Relaxed structures from a DFT study of these cases:
- the Ti-Ti pair (Ti on Ir's site) in Ir (Fm-3m); 108-site supercell
- Ti on Ir's site in Ir (Fm-3m); 108-site supercell

They can include metastable forms, forms that only their symmetry keeps from distorting, and reference structures, such as a clean host or a free molecule. Many lattices were held, and may come from another functional. Learned potentials proposed many of the starting structures, and made any amorphous part.

A supercell with Ti in place of Ir and Ti in place of Ir (106 Ir and 2 Ti atoms), relaxed in r2SCAN:
108
Lattice="0 -11.5579 0 -11.5579 0 0 0 0 -11.5579" pbc="T T T"
Ir -1.92 -9.63 -11.552
Ir -7.709 -7.709 -11.555
Ir -0.001 -7.711 -11.552
Ir -9.63 -1.92 -11.552
Ir -1.923 -1.923 -11.555
Ir -7.711 -0.001 -11.552
Ir -11.543 -11.543 -11.532
Ir -9.647 -9.647 -11.532
Ir -5.783 -11.554 -9.632
Ir -1.906 -11.55 -9.632
Ir -7.725 -9.639 -9.632
Ir -3.849 -9.636 -9.632
Ti -0.049 -9.582 -9.632
Ir -9.639 -7.725 -9.632
Ir -5.762 -7.689 -9.632
Ir -1.923 -7.709 -9.632
Ir -11.554 -5.783 -9.632
Ir -7.689 -5.762 -9.632
Ir -3.869 -5.762 -9.632
Ir -5.762 -3.869 -9.632
Ir -1.942 -3.87 -9.632
Ir -9.636 -3.849 -9.632
Ir -11.55 -1.906 -9.632
Ir -7.709 -1.923 -9.632
Ir -3.87 -1.942 -9.632
Ti -9.582 -0.049 -9.632
Ir -11.543 -11.543 -7.731
Ir -9.647 -9.647 -7.731
Ir -5.78 -9.631 -7.704
Ir -1.92 -9.63 -7.711
Ir -7.709 -7.709 -7.708
Ir -3.85 -7.705 -7.703
Ir -0.001 -7.711 -7.711
Ir -9.631 -5.78 -7.704
Ir -5.78 -5.78 -7.698
Ir -1.926 -5.781 -7.703
Ir -7.705 -3.85 -7.703
Ir -3.852 -3.852 -7.698
Ir -0.001 -3.851 -7.704
Ir -9.63 -1.92 -7.711
Ir -5.781 -1.926 -7.703
Ir -1.923 -1.923 -7.708
Ir -7.711 -0.001 -7.711
Ir -3.851 -0.001 -7.704
Ir -9.633 -11.556 -5.792
Ir -11.556 -9.633 -5.792
Ir -7.691 -9.631 -5.768
Ir -3.867 -9.627 -5.763
Ir -9.631 -7.691 -5.768
Ir -5.78 -7.703 -5.781
Ir -1.926 -7.706 -5.778
Ir -7.703 -5.78 -5.781
Ir -3.851 -5.78 -5.781
Ir -0.005 -5.764 -5.763
Ir -9.627 -3.867 -5.763
Ir -5.78 -3.851 -5.781
Ir -1.929 -3.851 -5.781
Ir -7.706 -1.926 -5.778
Ir -3.851 -1.929 -5.781
Ir 0 -1.94 -5.768
Ir -5.764 -0.005 -5.763
Ir -1.94 0 -5.768
Ir -11.557 -11.557 -3.853
Ir -9.633 -9.633 -3.853
Ir -5.781 -9.627 -3.853
Ir -1.926 -9.629 -3.853
Ir -7.701 -7.701 -3.853
Ir -3.854 -7.7 -3.853
Ir -0.002 -7.705 -3.853
Ir -9.627 -5.781 -3.853
Ir -5.778 -5.778 -3.853
Ir -1.931 -5.778 -3.853
Ir -7.7 -3.854 -3.853
Ir -3.853 -3.853 -3.853
Ir -0.005 -3.851 -3.853
Ir -9.629 -1.926 -3.853
Ir -5.778 -1.931 -3.853
Ir -1.93 -1.93 -3.853
Ir -7.705 -0.002 -3.853
Ir -3.851 -0.005 -3.853
Ir -9.633 -11.556 -1.914
Ir -11.556 -9.633 -1.914
Ir -7.691 -9.631 -1.937
Ir -3.867 -9.627 -1.942
Ir -9.631 -7.691 -1.937
Ir -5.78 -7.703 -1.924
Ir -1.926 -7.706 -1.927
Ir -7.703 -5.78 -1.924
Ir -3.851 -5.78 -1.924
Ir -0.005 -5.764 -1.942
Ir -9.627 -3.867 -1.942
Ir -5.78 -3.851 -1.924
Ir -1.929 -3.851 -1.924
Ir -7.706 -1.926 -1.927
Ir -3.851 -1.929 -1.924
Ir 0 -1.94 -1.937
Ir -5.764 -0.005 -1.942
Ir -1.94 0 -1.937
Ir -5.78 -9.631 -0.002
Ir -3.85 -7.705 -0.003
Ir -9.631 -5.78 -0.002
Ir -5.78 -5.78 -0.008
Ir -1.926 -5.781 -0.003
Ir -7.705 -3.85 -0.003
Ir -3.852 -3.852 -0.008
Ir -0.001 -3.851 -0.002
Ir -5.781 -1.926 -0.003
Ir -3.851 -0.001 -0.002

A supercell with Ti in place of Ir and Ti in place of Ir (106 Ir and 2 Ti atoms), relaxed in r2SCAN:
108
Lattice="0 -11.5579 0 -11.5579 0 0 0 0 -11.5579" pbc="T T T"
Ir -1.926 -9.632 -11.551
Ir -3.849 -11.548 -11.548
Ir -0.003 -11.548 -11.548
Ir -9.639 -9.632 -11.549
Ir -5.771 -9.632 -11.549
Ir -3.849 -7.715 -11.548
Ir -0.003 -7.715 -11.548
Ir -1.926 -11.551 -9.632
Ir -9.639 -11.549 -9.632
Ir -5.771 -11.549 -9.632
Ir -7.705 -9.632 -9.632
Ti -3.83 -9.632 -9.632
Ti -0.022 -9.632 -9.632
Ir -9.639 -7.714 -9.632
Ir -5.771 -7.714 -9.632
Ir -1.926 -7.712 -9.632
Ir -11.542 -5.771 -9.632
Ir -7.705 -5.751 -9.632
Ir -3.869 -5.771 -9.632
Ir -9.63 -3.853 -9.632
Ir -5.781 -3.853 -9.632
Ir -1.926 -3.853 -9.632
Ir -7.705 -1.954 -9.632
Ir -11.542 -1.934 -9.632
Ir -3.869 -1.934 -9.632
Ir -3.849 -11.548 -7.715
Ir -0.003 -11.548 -7.715
Ir -9.639 -9.632 -7.714
Ir -5.771 -9.632 -7.714
Ir -1.926 -9.632 -7.712
Ir -7.705 -7.706 -7.706
Ir -3.849 -7.715 -7.715
Ir -0.003 -7.715 -7.715
Ir -9.632 -5.782 -7.701
Ir -5.779 -5.782 -7.701
Ir -1.926 -5.784 -7.706
Ir -7.705 -3.853 -7.698
Ir -3.852 -3.853 -7.703
Ir 0 -3.853 -7.703
Ir -9.632 -1.923 -7.701
Ir -5.779 -1.923 -7.701
Ir -1.926 -1.922 -7.706
Ir -7.705 0.001 -7.706
Ir -11.542 -9.632 -5.771
Ir -7.705 -9.632 -5.751
Ir -3.869 -9.632 -5.771
Ir -9.632 -7.701 -5.782
Ir -5.779 -7.701 -5.782
Ir -1.926 -7.706 -5.784
Ir -7.705 -5.782 -5.782
Ir -3.852 -5.766 -5.766
Ir -0.001 -5.766 -5.766
Ir -9.628 -3.853 -5.779
Ir -5.782 -3.853 -5.779
Ir -1.926 -3.853 -5.78
Ir -7.705 -1.923 -5.782
Ir -3.852 -1.939 -5.766
Ir -0.001 -1.939 -5.766
Ir -9.632 -0.005 -5.782
Ir -5.779 -0.005 -5.782
Ir -1.926 0.001 -5.784
Ir -9.63 -9.632 -3.853
Ir -5.781 -9.632 -3.853
Ir -1.926 -9.632 -3.853
Ir -7.705 -7.698 -3.853
Ir -3.852 -7.703 -3.853
Ir 0 -7.703 -3.853
Ir -9.628 -5.779 -3.853
Ir -5.782 -5.779 -3.853
Ir -1.926 -5.78 -3.853
Ir -7.705 -3.853 -3.853
Ir -3.851 -3.853 -3.853
Ir -0.002 -3.853 -3.853
Ir -9.628 -1.927 -3.853
Ir -5.782 -1.927 -3.853
Ir -1.926 -1.925 -3.853
Ir -7.705 -0.007 -3.853
Ir -3.852 -0.002 -3.853
Ir 0 -0.002 -3.853
Ir -7.705 -9.632 -1.954
Ir -11.542 -9.632 -1.934
Ir -3.869 -9.632 -1.934
Ir -9.632 -7.701 -1.923
Ir -5.779 -7.701 -1.923
Ir -1.926 -7.706 -1.922
Ir -7.705 -5.782 -1.923
Ir -3.852 -5.766 -1.939
Ir -0.001 -5.766 -1.939
Ir -9.628 -3.853 -1.927
Ir -5.782 -3.853 -1.927
Ir -1.926 -3.853 -1.925
Ir -7.705 -1.923 -1.923
Ir -3.852 -1.939 -1.939
Ir -0.001 -1.939 -1.939
Ir -9.632 -0.005 -1.923
Ir -5.779 -0.005 -1.923
Ir -1.926 0.001 -1.922
Ir -7.705 -7.706 0.001
Ir -9.632 -5.782 -0.005
Ir -5.779 -5.782 -0.005
Ir -1.926 -5.784 0.001
Ir -7.705 -3.853 -0.007
Ir -3.852 -3.853 -0.002
Ir 0 -3.853 -0.002
Ir -9.632 -1.923 -0.005
Ir -5.779 -1.923 -0.005
Ir -1.926 -1.922 0.001
Ir -7.705 0.001 0.001

A supercell with Ti in place of Ir and Ti in place of Ir (106 Ir and 2 Ti atoms), relaxed in r2SCAN:
108
Lattice="0 -11.5579 0 -11.5579 0 0 0 0 -11.5579" pbc="T T T"
Ir -1.926 -1.924 -11.553
Ir -3.85 0 -11.553
Ir 0.001 -11.546 -11.549
Ir -1.914 -9.631 -11.549
Ir -5.779 -11.556 -9.633
Ir -1.917 -11.549 -9.632
Ir -7.712 -9.63 -9.634
Ir -3.844 -9.635 -9.632
Ti -0.002 -9.633 -9.628
Ir -9.646 -7.719 -9.643
Ir -5.764 -7.705 -9.617
Ir -1.931 -7.714 -9.62
Ir -11.557 -5.785 -9.634
Ir -7.693 -5.767 -9.634
Ir -3.868 -5.76 -9.632
Ir -5.781 -3.855 -9.633
Ir -1.924 -3.853 -9.633
Ir -9.631 -3.838 -9.617
Ir -7.686 -1.941 -9.632
Ir -3.867 -1.941 -9.632
Ir -0.003 -1.917 -9.632
Ir -9.64 -0.004 -9.62
Ir -0.004 -11.546 -7.716
Ir -9.64 -9.631 -7.713
Ir -5.778 -9.635 -7.705
Ir -1.914 -9.636 -7.716
Ir -7.708 -7.706 -7.706
Ir -3.849 -7.705 -7.706
Ir 0 -7.714 -7.713
Ir -9.632 -5.781 -7.706
Ir -5.778 -5.774 -7.702
Ir -1.926 -5.776 -7.706
Ir -7.701 -3.852 -7.702
Ir -3.852 -3.852 -7.701
Ir -0.003 -3.852 -7.705
Ir -9.631 -1.923 -7.706
Ir -5.779 -1.926 -7.701
Ir -1.926 -1.925 -7.705
Ir -7.702 0 -7.706
Ir -3.851 0 -7.705
Ir -1.925 -11.556 -5.779
Ir -7.69 -9.631 -5.763
Ir -3.867 -9.636 -5.764
Ir 0 -9.632 -5.784
Ir -9.632 -7.705 -5.774
Ir -5.765 -7.701 -5.794
Ir -1.941 -7.706 -5.795
Ir -7.707 -5.781 -5.778
Ir -3.851 -5.777 -5.78
Ir 0.001 -5.764 -5.763
Ir -5.781 -3.855 -5.778
Ir -1.929 -3.854 -5.778
Ir -9.628 -3.838 -5.794
Ir -7.703 -1.925 -5.78
Ir -3.851 -1.924 -5.78
Ir -0.004 -1.941 -5.764
Ir -9.632 -0.015 -5.795
Ir -5.781 -0.002 -5.778
Ir 0 -11.556 -3.852
Ir -5.782 -9.632 -3.852
Ir -1.924 -9.631 -3.852
Ir -3.853 -7.702 -3.853
Ir -5.781 -5.779 -3.853
Ir -1.929 -5.779 -3.852
Ir -7.705 -3.854 -3.853
Ir -3.853 -3.853 -3.857
Ir 0 -3.856 -3.852
Ir -9.628 -1.927 -3.853
Ir -5.779 -1.927 -3.857
Ir -1.931 -1.927 -3.856
Ir -7.706 -0.003 -3.852
Ir -3.853 -0.005 -3.856
Ir -9.632 -9.623 -3.845
Ir -11.549 -7.705 -3.845
Ir -7.717 -7.701 -3.842
Ir -9.628 -5.791 -3.842
Ir -9.633 -11.552 -1.924
Ir -11.544 -9.618 -1.915
Ir -7.701 -9.623 -1.938
Ir -3.867 -9.632 -1.941
Ti -9.63 -7.704 -1.93
Ir -5.788 -7.702 -1.926
Ir -1.92 -7.707 -1.924
Ir -11.55 -5.775 -1.938
Ir -7.715 -5.788 -1.926
Ir -3.852 -5.781 -1.925
Ir -9.629 -3.862 -1.926
Ir -5.764 -3.838 -1.926
Ir -1.946 -3.837 -1.926
Ir -7.707 -1.926 -1.925
Ir -3.85 -1.924 -1.925
Ir 0 -1.941 -1.941
Ir -5.764 -0.019 -1.926
Ir -1.938 -0.012 -1.924
Ir -9.63 -9.633 0
Ir -5.781 -9.632 0.001
Ir -7.718 -7.706 -0.009
Ir -3.851 -7.705 -0.001
Ir -0.001 -7.704 0
Ir -9.633 -5.791 -0.009
Ir -5.782 -5.779 -0.005
Ir -1.927 -5.778 0
Ir -7.705 -3.855 -0.005
Ir -3.853 -3.852 0
Ir 0 -3.854 0.001
Ir -9.632 -1.925 -0.001
Ir -5.779 -1.926 0
Ir -7.705 -0.001 0
